Relaxed crystal structures

CaAs3 (C2/m), relaxed in HSE06:
{"group": "C2/m", "cell": {"a": 11.678, "b": 7.719, "c": 8.7, "beta": 105.51}, "sites": [["Ca", "4i", 0.0345, 0, 0.2321], ["Ca", "4i", 0.2968, 0, 0.7256], ["As", "4i", 0.3104, 0, 0.3343], ["As", "4i", 0.4333, 0, 0.1469], ["As", "8j", 0.1071, 0.2446, 0.5159], ["As", "8j", 0.1453, 0.2394, 1.0004]]}

SrAs3 (C2/m), relaxed in HSE06:
{"group": "C2/m", "cell": {"a": 11.97, "b": 7.848, "c": 8.969, "beta": 102.94}, "sites": [["Sr", "4i", 0.0352, 0, 0.2418], ["Sr", "4i", 0.2944, 0, 0.7295], ["As", "4i", 0.3148, 0, 0.3345], ["As", "4i", 0.4275, 0, 0.1384], ["As", "8j", 0.104, 0.2532, 0.519], ["As", "8j", 0.1467, 0.2382, 0.9941]]}

BaAs3 (C2/m), relaxed in HSE06:
{"group": "C2/m", "cell": {"a": 12.34, "b": 7.97, "c": 9.288, "beta": 101.02}, "sites": [["Ba", "4i", 0.0371, 0, 0.2476], ["Ba", "4i", 0.2908, 0, 0.7319], ["As", "4i", 0.3209, 0, 0.3362], ["As", "4i", 0.4218, 0, 0.1331], ["As", "8j", 0.1001, 0.2596, 0.5217], ["As", "8j", 0.1492, 0.2386, 0.9879]]}

CaP3 (C2/m), relaxed in HSE06:
{"group": "C2/m", "cell": {"a": 11.118, "b": 7.303, "c": 8.319, "beta": 106.05}, "sites": [["Ca", "4i", 0.043, 0, 0.2333], ["Ca", "4i", 0.2975, 0, 0.7219], ["P", "4i", 0.3222, 0, 0.3372], ["P", "4i", 0.422, 0, 0.1398], ["P", "8j", 0.1016, 0.2566, 0.5208], ["P", "8j", 0.1489, 0.2468, 0.9924]]}
